Relaxed crystal structures

Ir2Si3Se3 (R-3), relaxed in r2SCAN+rVV10:
{"group": "R-3", "cell": {"a": 11.861, "c": 14.733}, "sites": [["Ir", "6c", 0, 0, 0.2414], ["Ir", "18f", 0.8282, 0.1598, 0.422], ["Si", "18f", 0.8369, 0.0118, 0.1603], ["Si", "18f", 0.9357, 0.2102, 0.5609], ["Se", "18f", 0.9264, 0.2105, 0.0719], ["Se", "18f", 0.8381, 0.0284, 0.6659]]}

Ir2SiS3 (Pc), relaxed in r2SCAN+rVV10:
{"group": "Pc", "cell": {"a": 5.687, "b": 5.695, "c": 5.686, "beta": 92.48}, "sites": [["Ir", "2a", 0.995, 0.2522, 0.005], ["Ir", "2a", 0.4998, 0.7533, 0.9986], ["Si", "2a", 0.6102, 0.8659, 0.6179], ["S", "2a", 0.3882, 0.6394, 0.388], ["S", "2a", 0.1182, 0.1334, 0.3891], ["S", "2a", 0.8754, 0.3655, 0.6149]]}
